Relaxed crystal structures

Ag3Au8 (C2/m), relaxed in r2SCAN:
{"group": "C2/m", "cell": {"a": 9.182, "b": 4.149, "c": 10.424, "beta": 104.76}, "sites": [["Ag", "2a", 0, 0, 0], ["Ag", "4i", 0.0906, 0, 0.6359], ["Au", "4i", 0.1828, 0, 0.2726], ["Au", "4i", 0.2731, 0, 0.9097], ["Au", "4i", 0.3639, 0, 0.5458], ["Au", "4i", 0.4552, 0, 0.1826]]}

AgAu2 (P-3m1), relaxed in r2SCAN:
{"group": "P-3m1", "cell": {"a": 2.907, "c": 7.15}, "sites": [["Ag", "1a", 0, 0, 0], ["Au", "2d", "1/3", "2/3", 0.3293]]}

Ag4Au9 (Fm-3m), relaxed in r2SCAN:
{"group": "Fm-3m", "cell": {"a": 12.294}, "sites": [["Au", "48h", 0, 0.1644, 0.1644], ["Au", "24e", 0.3324, 0, 0], ["Ag", "32f", 0.3329, 0.3329, 0.3329]]}
